Relaxed structures from a DFT study of Mn on B's site in BN (F-43m)

They can include metastable forms and reference structures, such as a clean host or a free molecule. Learned potentials proposed many of the starting structures, and made any amorphous part.

A periodic cell (B127MnN128, charge -1, net moment 5 μB), relaxed in HSE06:
256
Lattice="-7.1926 7.1926 7.1926 7.1926 -7.1926 7.1926 7.1926 7.1926 -7.1926" pbc="T T T"
B 5.409 7.18 -5.382
N 6.305 6.285 -4.487
N 4.538 8.083 -4.453
B 3.598 3.59 -3.591
B 5.402 5.386 -3.588
B 3.608 7.18 -3.581
N 2.698 4.483 -2.685
N 6.298 4.49 -2.692
N 4.503 6.285 -2.685
N 2.7 8.088 -2.693
N 4.495 9.886 -2.695
B 10.821 1.833 -1.83
B 1.799 3.591 -1.793
B 5.397 3.591 -1.793
B 9.025 3.628 -1.83
B 3.598 5.389 -1.792
B 7.198 5.392 -1.793
B 1.8 7.193 -1.798
B 5.4 7.19 -1.792
B 3.596 8.988 -1.798
N 10.058 2.866 -1.068
N 0.899 0.902 -0.896
N 11.694 0.902 -0.896
N 2.696 2.694 -0.896
N 6.287 2.694 -0.896
N 0.9 4.495 -0.899
N 4.492 4.496 -0.895
N 8.094 4.502 -0.896
N 2.696 6.293 -0.898
N 6.293 6.296 -0.895
N 0.901 8.094 -0.899
N 4.495 8.092 -0.898
N 2.694 9.887 -0.899
N 0.899 11.688 -0.898
B -0.001 0 0.002
B 10.82 -0.032 0.034
B 1.798 1.798 0
B 5.395 1.798 0
Mn 8.99 1.798 -0.001
B 3.596 3.596 0.002
B 7.16 3.628 0.034
B 1.798 5.394 0
B 5.378 5.41 0.007
B 0.004 7.197 -0.002
B 3.591 7.197 0.002
B 1.798 8.991 0
B 0.004 10.784 0.002
B 3.591 10.784 -0.002
N 0.9 -0.899 0.899
N -0.895 0.896 0.902
N 2.696 0.902 0.896
N 6.287 0.902 0.895
N 0.899 2.694 0.896
N 4.491 2.7 0.902
N 2.695 4.495 0.899
N 6.25 4.538 0.907
N 0.899 6.293 0.897
N 4.482 6.306 0.9
N 2.694 8.094 0.899
N 0.901 9.887 0.899
N -0.887 11.675 0.9
N 10.058 0.731 1.067
N 7.923 2.865 1.067
B 3.598 -1.792 1.791
B 1.8 0.005 1.793
B 5.397 0.005 1.792
B 9.025 -0.032 1.83
B -0.001 1.796 1.798
B 3.596 1.8 1.798
B 7.16 1.833 1.83
B 10.82 1.763 1.83
B 1.796 3.591 1.793
B 5.378 3.608 1.81
B 8.956 3.628 1.83
B -0.003 5.389 1.792
B 3.589 5.4 1.8
B 7.18 5.41 1.81
B 1.795 7.193 1.798
B 5.388 7.199 1.8
B 0 8.988 1.798
B 3.596 8.993 1.798
B -1.793 10.782 1.8
B 1.8 10.789 1.798
B 0.006 12.581 1.8
N 2.698 -0.887 2.685
N 6.298 -0.894 2.692
N 9.898 -0.942 2.74
N 0.9 0.899 2.697
N 4.492 0.903 2.697
N 8.094 0.902 2.703
N -0.897 2.693 2.697
N 2.695 2.697 2.697
N 6.25 2.706 2.74
N 9.886 2.694 2.703
N 0.897 4.483 2.685
N 4.482 4.504 2.706
N 8.083 4.538 2.74
N -0.908 6.285 2.685
N 2.693 6.293 2.694
N 6.284 6.306 2.706
N 0.895 8.088 2.693
N 4.495 8.096 2.694
N -0.9 9.886 2.694
N 2.7 9.893 2.693
N -2.689 11.676 2.706
N 0.902 11.688 2.694
B 1.805 -1.782 3.58
B 5.402 -1.79 3.588
B 8.997 -1.814 3.612
B 0.006 -0.002 3.602
B 3.598 0.006 3.59
B 7.198 0.005 3.593
B -1.783 1.791 3.612
B 1.798 1.798 3.596
B 5.378 1.805 3.612
B 8.99 1.798 3.595
B -0.003 3.59 3.59
B 3.589 3.598 3.602
B 7.18 3.608 3.612
B 10.783 3.591 3.593
B -1.807 5.386 3.588
B 1.79 5.379 3.58
B 5.386 5.403 3.604
B -0.013 7.18 3.581
B 3.59 7.198 3.599
B -1.815 8.984 3.58
B 1.798 8.991 3.597
B 0.005 10.783 3.599
N 8.093 -4.496 4.495
N 2.705 -2.655 4.453
N 6.305 -2.689 4.487
N 0.902 -0.896 4.495
N 4.503 -0.887 4.487
N 8.095 -0.899 4.498
N -0.887 0.898 4.508
N 2.696 0.901 4.495
N 6.293 0.903 4.498
N 0.899 2.696 4.495
N 4.482 2.699 4.508
N 8.088 2.701 4.5
N -0.908 4.483 4.487
N 2.693 4.493 4.495
N 6.284 4.504 4.508
N 9.886 4.496 4.498
N -2.71 6.285 4.487
N 0.89 6.251 4.453
N 4.49 6.299 4.5
N -0.942 8.083 4.453
N 2.693 8.095 4.489
N -2.701 9.886 4.495
N 0.902 9.886 4.489
B 7.192 -5.392 5.395
B 5.41 -3.584 5.382
B 3.608 -1.783 5.382
B 7.199 -1.792 5.392
B 1.8 0 5.394
B 5.4 0.006 5.392
B 0.004 1.796 5.399
B 3.591 1.8 5.399
B 7.192 1.8 5.394
B -1.804 3.59 5.392
B 1.795 3.597 5.395
B 5.388 3.598 5.401
B 8.988 3.596 5.394
B -3.603 5.389 5.392
B -0.013 5.379 5.382
B 3.59 5.397 5.4
B 7.19 5.4 5.401
B -5.397 7.197 5.399
B -1.814 7.18 5.382
B 1.763 7.16 5.362
B 5.391 7.198 5.4
B -3.597 8.988 5.395
B -0.033 8.956 5.362
N 0.73 7.923 6.125
N 6.297 -4.492 6.29
N 4.538 -2.655 6.285
N 2.7 -0.895 6.29
N 6.306 -0.887 6.292
N 0.901 0.899 6.296
N 4.495 0.901 6.294
N -0.9 2.696 6.294
N 2.694 2.697 6.296
N 6.293 2.697 6.295
N -2.71 4.483 6.292
N 0.895 4.491 6.29
N 4.495 4.493 6.297
N -4.498 6.293 6.294
N -0.942 6.251 6.285
N 2.693 6.287 6.297
N 6.296 6.293 6.297
N -2.702 8.088 6.29
B 5.393 -5.395 7.192
B 3.628 -3.564 7.158
B 7.192 -3.597 7.19
B 1.798 -1.799 7.192
B 5.41 -1.782 7.185
B 0 0 7.195
B 3.596 0 7.19
B -1.799 1.798 7.193
B 1.798 1.798 7.193
B 5.394 1.798 7.193
B 0 3.597 7.19
B 3.596 3.597 7.195
B -5.395 5.394 7.193
B -1.815 5.379 7.185
B 1.797 5.395 7.192
B 5.41 5.379 7.2
B -3.597 7.193 7.19
B -0.033 7.16 7.158
N 4.501 -4.499 8.088
N 2.694 -2.691 8.088
N 6.296 -2.697 8.088
N 0.895 -0.895 8.095
N 4.495 -0.896 8.088
N -0.9 0.901 8.091
N 2.694 0.899 8.089
N 6.293 0.899 8.09
N -2.698 2.697 8.09
N 0.901 2.697 8.089
N 4.495 2.696 8.091
N -4.496 4.495 8.09
N -0.9 4.493 8.088
N 2.7 4.491 8.095
N -2.7 6.293 8.088
N 0.902 6.287 8.088
N 4.537 6.251 8.1
B 5.391 -3.602 8.985
B 3.59 -1.801 8.985
B 1.795 0 8.991
B 5.388 -0.002 8.984
B 0.004 1.8 8.986
B 3.591 1.796 8.986
B -1.793 3.599 8.984
B 1.8 3.597 8.99
B 0.005 5.397 8.985
B 3.608 5.379 9.003
N 4.49 -2.702 9.885
N 2.693 -0.896 9.89
N 0.899 0.901 9.89
N 4.482 0.898 9.877
N -0.887 2.699 9.877
N 2.696 2.696 9.89
N -2.689 4.504 9.877
N 0.902 4.493 9.89
B 1.791 -1.782 10.805
B -0.003 0.007 10.795
B 3.589 -0.002 10.783
B -1.783 1.805 10.773
B 1.798 1.798 10.789
B -3.585 3.608 10.773
B 0.006 3.598 10.783
N -2.655 2.706 11.645
N 0.897 -0.887 11.701
N -0.897 0.903 11.688
N 2.695 0.899 11.688

A periodic cell (B127MnN128, charge +1, net moment 1 μB), relaxed in DD-r2SCAN (22.4% exact exchange):
256
Lattice="-7.1836 7.1836 7.1836 7.1836 -7.1836 7.1836 7.1836 7.1836 -7.1836" pbc="T T T"
B 7.181 7.145 -7.145
N 8.084 6.268 -6.268
N 6.283 8.082 -6.283
B 7.181 5.377 -5.376
B 5.381 7.179 -5.379
N 4.494 4.492 -4.492
N 8.079 4.486 -4.486
N 6.285 6.285 -4.488
N 4.487 8.081 -4.487
B 3.608 3.597 -3.597
B 7.182 3.59 -3.589
B 10.762 3.598 -3.597
B 5.39 5.389 -3.589
B 8.975 5.388 -3.59
B 3.592 7.186 -3.589
B 7.182 7.184 -3.589
B 5.386 8.979 -3.589
B 3.59 10.773 -3.589
N 4.493 2.695 -2.694
N 8.079 2.693 -2.693
N 11.662 2.697 -2.696
N 2.718 4.512 -2.696
N 6.285 4.49 -2.693
N 9.871 4.493 -2.694
N 4.495 6.292 -2.692
N 2.692 8.082 -2.692
N 4.489 9.876 -2.694
N 2.695 11.671 -2.694
B 3.604 1.796 -1.796
B 7.182 1.796 -1.796
B 10.761 1.796 -1.796
B 1.844 3.636 -1.795
B 5.391 3.593 -1.795
B 8.974 3.593 -1.796
B 3.606 5.402 -1.794
B 7.182 5.389 -1.796
B 1.796 7.186 -1.795
B 5.39 7.187 -1.795
B 3.591 8.98 -1.796
B 1.796 10.773 -1.796
N 4.493 0.897 -0.897
N 8.079 0.898 -0.898
N 11.662 0.895 -0.895
N 2.703 2.697 -0.895
N 6.286 2.693 -0.898
N 9.872 2.695 -0.897
N 0.898 4.492 -0.898
N 4.494 4.493 -0.897
N 8.08 4.49 -0.898
N 2.695 6.288 -0.897
N 6.286 6.287 -0.897
N 4.489 8.083 -0.897
N 2.692 9.878 -0.899
N 0.898 11.673 -0.898
N 1.014 0.8 -0.8
B 3.608 -0.005 0.006
B 7.182 0.002 -0.002
B 10.762 -0.006 0.006
B 1.844 1.797 0.044
B 5.391 1.797 0.002
B 8.974 1.795 0.002
B 12.521 1.795 0.044
B 0 3.63 0.039
B 3.603 3.598 0.006
B 7.183 3.59 -0.002
B 10.757 3.597 0.006
B 1.8 5.396 0.005
B 5.39 5.388 -0.001
B 8.975 5.389 -0.002
B -0.001 7.186 0
B 3.59 7.186 -0.002
B 1.791 8.98 -0.003
B 3.592 10.773 -0.002
B 1.801 12.558 0.004
N 4.494 -0.9 0.9
N 8.079 -0.894 0.895
N 11.67 -0.899 0.899
N 2.718 0.896 0.921
N 6.285 0.899 0.899
N 9.871 0.897 0.901
N 0.898 2.694 0.901
N 4.494 2.695 0.901
N 8.08 2.693 0.899
N 11.647 2.696 0.921
N -0.903 4.507 0.916
N 2.694 4.491 0.899
N 6.286 4.486 0.895
N 9.871 4.492 0.9
N 0.897 6.287 0.899
N 4.487 6.285 0.895
N 8.08 6.285 0.897
N -0.898 8.081 0.897
N 2.686 8.083 0.892
N 6.284 8.082 0.898
N 0.895 9.878 0.897
N 4.487 9.878 0.896
N -0.899 11.672 0.899
N 2.694 11.67 0.899
B 3.591 -1.796 1.796
B 7.181 -1.785 1.785
B 10.774 -1.796 1.797
B 1.801 -0.004 1.809
B 5.39 0.002 1.798
B 8.975 0.002 1.797
B -0.001 1.796 1.804
B 3.606 1.797 1.81
B 7.182 1.796 1.797
B 10.759 1.794 1.81
B -1.803 3.596 1.809
B 1.8 3.597 1.804
B 5.39 3.59 1.797
B 8.975 3.59 1.798
B 0 5.399 1.807
B 3.591 5.388 1.797
B 7.184 5.377 1.785
B -1.794 7.185 1.796
B 1.792 7.186 1.795
B 5.38 7.18 1.783
B -0.001 8.98 1.795
B 3.575 8.981 1.783
B -1.794 10.773 1.795
B 1.791 10.774 1.796
N 4.487 -2.693 2.693
N 8.084 -2.677 2.677
N 2.694 -0.899 2.698
N 6.285 -0.896 2.694
N 9.878 -0.895 2.693
N 0.898 0.898 2.695
N 4.495 0.899 2.7
N 8.079 0.898 2.696
N -0.9 2.694 2.695
N 2.695 2.694 2.697
N 6.286 2.694 2.696
N 9.87 2.693 2.7
N -2.697 4.491 2.698
N 0.897 4.49 2.696
N 4.487 4.487 2.693
N 8.08 4.488 2.694
N -0.898 6.289 2.698
N 2.688 6.284 2.692
N 6.281 6.268 2.677
N -2.69 8.081 2.692
N 0.896 8.082 2.694
N 4.464 8.079 2.672
N -0.898 9.877 2.694
N 2.688 9.878 2.692
B 5.338 8.98 3.548
B 7.181 -3.553 3.554
B 5.381 -1.788 3.587
B 8.985 -1.783 3.588
B 3.592 0.003 3.594
B 7.182 0.003 3.592
B 1.795 1.797 3.595
B 5.39 1.796 3.596
B 8.975 1.795 3.596
B -0.001 3.592 3.595
B 3.59 3.59 3.595
B 7.183 3.589 3.592
B -1.794 5.387 3.594
B 1.792 5.386 3.594
B 5.38 5.375 3.588
B 8.984 5.38 3.587
B 7.184 7.145 3.554
B -3.581 7.178 3.586
B -0.001 7.186 3.594
B 3.574 7.178 3.587
B -1.792 8.979 3.591
B 1.79 8.98 3.591
N 8.198 -4.392 4.393
N 6.167 7.984 4.392
N 6.283 -2.692 4.49
N 0.895 -0.896 4.49
N 4.487 -0.895 4.49
N 8.081 -0.897 4.49
N -0.898 0.899 4.49
N 2.692 0.899 4.49
N 6.286 0.898 4.492
N 0.896 2.693 4.49
N 4.489 2.694 4.491
N 8.079 2.694 4.492
N -0.898 4.488 4.49
N 2.686 4.484 4.491
N 6.284 4.489 4.49
N -2.69 6.283 4.489
N 0.896 6.285 4.491
N 4.464 6.263 4.488
N 8.082 6.283 4.49
N -4.48 8.079 4.488
N -0.898 8.082 4.491
N 2.689 8.081 4.489
Mn 7.182 -5.388 5.388
B 5.338 -3.548 5.387
B 3.575 -1.782 5.387
B 7.182 -1.788 5.388
B 1.791 0.004 5.388
B 5.386 0.003 5.387
B -0.001 1.796 5.388
B 3.591 1.796 5.388
B 7.182 1.796 5.388
B -1.794 3.588 5.388
B 1.791 3.588 5.389
B 5.386 3.589 5.389
B -3.578 5.374 5.387
B -0.001 5.387 5.388
B 3.575 5.374 5.39
B 7.182 5.38 5.388
B -5.34 7.14 5.387
B 5.338 7.14 5.389
B -1.792 7.182 5.387
B 1.79 7.182 5.389
N 4.464 -2.672 6.288
N 2.686 -0.892 6.285
N 6.284 -0.897 6.286
N 0.896 0.899 6.286
N 4.489 0.898 6.285
N 8.079 0.898 6.285
N -0.898 2.693 6.286
N 2.692 2.693 6.286
N 6.286 2.694 6.285
N -2.689 4.484 6.285
N 0.895 4.488 6.286
N 4.487 4.487 6.286
N -4.466 6.263 6.288
N -0.898 6.285 6.285
N 2.688 6.283 6.287
N 6.283 6.283 6.286
N 6.167 -4.392 6.384
B 5.38 -1.783 7.188
B -0.001 0 7.182
B 3.59 0.002 7.181
B -1.798 1.797 7.181
B 1.795 1.795 7.181
B 5.39 1.795 7.18
B -0.002 3.592 7.182
B 3.592 3.589 7.182
B 7.182 3.589 7.184
B -1.794 5.386 7.182
B 1.791 5.387 7.183
B 5.381 5.38 7.189
N 4.487 -0.895 8.083
N 2.695 0.898 8.08
N 0.898 2.694 8.082
N 4.495 2.693 8.076
N -0.899 4.49 8.08
N 2.694 4.491 8.079
B 3.591 -1.796 8.98
B 1.8 -0.005 8.972
B -0.001 1.796 8.972
B 3.606 1.794 8.966
B -1.803 3.597 8.972
B 1.801 3.596 8.967
N 2.694 -0.899 9.877
N 0.898 0.898 9.876
N -0.9 2.694 9.876
N 2.718 2.696 9.856
B 1.844 1.795 10.732

A periodic cell (B127MnN128, net moment 4 μB), relaxed in DD-r2SCAN (22.4% exact exchange):
256
Lattice="-7.1836 7.1836 7.1836 7.1836 -7.1836 7.1836 7.1836 7.1836 -7.1836" pbc="T T T"
N 4.499 4.497 -4.495
N 8.08 4.482 -4.483
N 6.288 6.288 -4.493
B 3.61 3.606 -3.597
B 7.183 3.59 -3.588
B 10.767 3.593 -3.591
B 5.394 5.395 -3.594
B 8.976 5.386 -3.589
B 3.598 7.191 -3.593
B 3.589 10.774 -3.589
N 4.495 2.698 -2.695
N 8.079 2.693 -2.692
N 11.657 2.696 -2.692
N 2.737 4.534 -2.696
N 6.287 4.493 -2.694
N 9.869 4.494 -2.693
N 4.503 6.3 -2.695
N 2.695 8.084 -2.694
N 2.697 11.667 -2.693
B 3.602 1.796 -1.795
B 7.182 1.796 -1.795
B 10.763 1.796 -1.795
B 1.849 3.646 -1.809
B 5.391 3.595 -1.796
B 8.974 3.595 -1.795
B 3.612 5.409 -1.798
B 7.182 5.391 -1.795
B 1.797 7.188 -1.796
B 5.394 7.191 -1.796
B 3.594 8.98 -1.795
B 1.797 10.771 -1.795
N 8.079 0.899 -0.899
N 2.708 2.696 -0.899
N 6.286 2.693 -0.899
N 9.869 2.698 -0.896
N 0.899 4.505 -0.899
N 4.496 4.494 -0.898
N 8.078 4.493 -0.897
N 2.697 6.293 -0.898
N 6.286 6.289 -0.897
N 4.492 8.084 -0.896
N 2.695 9.875 -0.897
N 0.9 11.667 -0.896
B 7.183 0.002 -0.002
B 10.767 -0.001 0
B 1.839 1.772 0.021
B 5.39 1.795 0.001
B 8.975 1.797 0.001
B 12.526 1.821 0.021
B 3.598 3.593 0
B 7.182 3.59 -0.002
B 10.755 3.606 0.007
B 1.796 5.395 0
B 5.389 5.386 -0.002
B 3.589 7.186 -0.002
B 1.793 8.979 -0.002
B 0 10.772 0.001
B 1.809 12.552 0.006
B 0.023 14.323 0.021
N 4.499 -0.905 0.904
N 8.08 -0.891 0.892
N 2.725 0.89 0.923
N 6.286 0.898 0.898
N 9.872 0.9 0.899
N 0.892 2.689 0.885
N 4.493 2.692 0.899
N 8.079 2.694 0.898
N 11.64 2.702 0.924
N -0.907 4.522 0.924
N 2.691 4.488 0.894
N 6.285 4.482 0.892
N 9.866 4.497 0.904
N 0.895 6.29 0.899
N 4.484 6.281 0.893
N 8.077 6.288 0.902
N -0.899 8.083 0.898
N 2.685 8.082 0.892
N 6.283 8.08 0.903
N 0.897 9.876 0.898
N 4.491 9.874 0.902
N -0.897 11.669 0.899
N 2.7 11.663 0.904
N 0.905 13.437 0.923
B 3.595 -1.801 1.8
B 7.186 -1.783 1.786
B 10.779 -1.791 1.792
B 1.804 -0.009 1.806
B 5.392 0 1.799
B 8.978 0.005 1.794
B 12.572 0.002 1.79
B -0.001 1.796 1.788
B 3.604 1.792 1.806
B 7.182 1.796 1.796
B 10.761 1.8 1.806
B -1.806 3.601 1.806
B 1.793 3.59 1.79
B 5.387 3.587 1.794
B 8.973 3.592 1.799
B -0.005 5.401 1.806
B 3.586 5.383 1.792
B 7.179 5.374 1.786
B -1.797 7.189 1.799
B 1.79 7.184 1.794
B 5.378 7.175 1.786
B -0.001 8.98 1.796
B 3.577 8.976 1.786
B -1.792 10.775 1.794
B 1.795 10.77 1.799
B 0.003 12.558 1.806
N 4.49 -2.695 2.699
N 8.089 -2.662 2.669
N 2.697 -0.902 2.7
N 6.286 -0.893 2.694
N 9.883 -0.887 2.689
N 0.898 0.897 2.69
N 4.496 0.898 2.701
N 8.08 0.9 2.695
N 11.675 0.901 2.691
N -0.9 2.695 2.69
N 2.69 2.69 2.691
N 6.285 2.692 2.695
N 9.869 2.694 2.701
N -2.699 4.494 2.7
N 0.893 4.488 2.691
N 4.482 4.479 2.689
N 8.079 4.485 2.694
N -0.899 6.293 2.701
N 2.682 6.279 2.689
N 6.276 6.254 2.669
N -2.69 8.083 2.694
N 0.895 8.082 2.695
N 4.457 8.073 2.669
N -0.897 9.877 2.695
N 2.688 9.876 2.694
B 7.207 -3.548 3.572
B 5.386 -1.789 3.593
B 8.992 -1.776 3.586
B 0 0.002 3.59
B 3.592 0.002 3.595
B 7.184 0.003 3.592
B -1.795 1.797 3.59
B 1.793 1.795 3.59
B 5.389 1.795 3.595
B 8.976 1.797 3.595
B -0.002 3.59 3.59
B 3.584 3.585 3.59
B 7.181 3.588 3.592
B -1.795 5.389 3.595
B 1.788 5.381 3.59
B 5.373 5.368 3.586
B 8.979 5.38 3.592
B 7.158 7.14 3.572
B -3.586 7.183 3.592
B -0.002 7.186 3.595
B 3.571 7.17 3.586
B -1.794 8.981 3.592
B 1.791 8.978 3.592
B 5.343 8.955 3.572
N 8.242 -4.329 4.384
N 6.123 7.92 4.384
N 6.282 -2.679 4.492
N 0.895 -0.895 4.489
N 4.484 -0.891 4.491
N 8.084 -0.891 4.489
N -0.896 0.901 4.488
N 2.69 0.9 4.489
N 6.285 0.899 4.492
N -2.692 2.692 4.489
N 0.893 2.69 4.488
N 4.486 2.692 4.49
N 8.08 2.692 4.492
N -0.897 4.487 4.489
N 2.678 4.475 4.489
N 6.281 4.483 4.489
N 4.444 6.241 4.488
N -2.688 6.281 4.491
N 0.895 6.283 4.49
N 8.083 6.271 4.492
N -4.476 8.079 4.492
N -0.898 8.082 4.492
N 2.686 8.078 4.489
Mn 7.182 -5.388 5.388
B 5.332 -3.537 5.402
B 3.569 -1.774 5.391
B 7.182 -1.785 5.388
B 1.788 0.007 5.389
B 5.384 0.004 5.389
B -0.001 1.796 5.388
B 3.588 1.796 5.388
B 7.182 1.796 5.388
B -1.79 3.585 5.389
B 1.788 3.585 5.387
B 5.384 3.588 5.388
B -3.571 5.366 5.391
B -0.001 5.385 5.388
B 3.569 5.366 5.386
B 7.182 5.377 5.388
B -5.335 7.129 5.402
B 5.332 7.129 5.374
B -1.793 7.181 5.389
B 1.791 7.181 5.388
N 4.444 -2.649 6.289
N 2.678 -0.884 6.287
N 6.281 -0.891 6.288
N 0.893 0.901 6.288
N 4.486 0.9 6.287
N 8.08 0.899 6.285
N -0.896 2.69 6.288
N 2.69 2.692 6.287
N 6.285 2.692 6.285
N -2.681 4.475 6.287
N 0.895 4.487 6.287
N 4.484 4.483 6.285
N -4.446 6.241 6.289
N -0.897 6.283 6.287
N 2.686 6.281 6.285
N 6.282 6.271 6.285
N -2.688 8.078 6.288
N 4.474 8.08 6.285
N 6.123 -4.328 6.393
N -6.126 7.92 6.392
B 7.158 -3.548 7.205
B 1.788 -1.789 7.186
B 5.373 -1.776 7.19
B -0.002 0.002 7.187
B 3.584 0.007 7.186
B 7.181 0.003 7.184
B -1.795 1.795 7.187
B 1.793 1.797 7.187
B 5.389 1.797 7.181
B -3.586 3.585 7.186
B 0 3.59 7.187
B 3.592 3.59 7.182
B -1.79 5.381 7.186
B 1.793 5.389 7.182
B 5.386 5.38 7.184
B -3.573 7.17 7.19
N 6.29 -6.281 8.069
N 4.481 -0.887 8.088
N 2.69 0.901 8.085
N 0.898 2.695 8.086
N 4.496 2.694 8.076
N -0.896 4.487 8.085
N 2.697 4.494 8.076
N 4.49 6.287 8.078
B 3.586 -1.791 8.984
B 1.793 0.002 8.987
B -0.001 1.796 8.988
B 3.604 1.8 8.97
B -1.795 3.59 8.987
B 1.804 3.601 8.97
N 2.691 -0.897 9.882
N 0.892 0.903 9.891
N -0.894 2.689 9.892
N 2.725 2.702 9.853
B 1.839 1.82 10.755
